Relaxed structures: P63/mmc PdTe(10-10) on P63/mmc AuSn(10-10)

1 cell of PdTe(10-10) on 1 of AuSn(10-10), with [1-210] along [1-210]; the film is strained by +3.9% and −2.1% in the plane and −1.5% along its normal. The learned potential PET-MAD placed the film on the substrate, for up to three pairs of terminations. DFT then relaxed up to 6 Å on each side of the interface, with the rest of the substrate held and the rest of the film rigid, and the same atoms of each slab alone.

The interface (8 Au, 8 Pd, 8 Sn and 8 Te atoms), relaxed in r2SCAN+rVV10:
32
Lattice="4.3343 0 0 0 5.5855 0 0 0 40.96" pbc="T T F"
Sn 0.019 1.395 6.654
Au 2.187 2.8 7.796
Au 2.185 5.575 7.804
Sn 0.018 4.188 8.91
Sn 2.168 1.397 10.293
Au 0 0 11.451
Au 0 2.793 11.451
Sn 2.167 4.189 12.702
Sn 0 1.396 13.953
Au 2.166 2.788 15.197
Au 2.166 5.584 15.192
Sn 4.333 4.184 16.416
Sn 2.16 1.384 17.682
Au 4.327 2.788 18.867
Au 4.326 5.563 18.875
Sn 2.16 4.17 20.216
Te 4.324 1.376 21.451
Pd 2.157 2.78 22.579
Pd 2.157 5.559 22.58
Te 4.323 4.174 23.719
Te 2.153 1.383 25.028
Pd 4.319 2.783 26.142
Pd 4.319 5.571 26.135
Te 2.151 4.176 27.309
Te 4.319 1.383 28.53
Pd 2.155 2.771 29.703
Pd 2.148 5.577 29.701
Te 4.318 4.173 30.79
Te 2.156 1.376 32.182
Pd 4.329 2.783 33.164
Pd 4.324 5.553 33.168
Te 2.157 4.168 34.315

The strained slab of P63/mmc PdTe(10-10) alone (8 Pd and 8 Te atoms), relaxed in r2SCAN+rVV10:
16
Lattice="4.3343 0 0 0 5.5855 0 0 0 25.92" pbc="T T F"
Te 4.321 1.38 6.62
Pd 2.154 2.767 7.74
Pd 2.155 5.579 7.74
Te 4.32 4.175 8.699
Te 2.15 1.383 10.113
Pd 4.316 2.784 11.17
Pd 4.317 5.569 11.165
Te 2.149 4.178 12.347
Te 4.316 1.385 13.567
Pd 2.153 2.772 14.74
Pd 2.146 5.579 14.738
Te 4.316 4.175 15.827
Te 2.154 1.377 17.22
Pd 4.327 2.784 18.202
Pd 4.322 5.554 18.205
Te 2.155 4.169 19.352
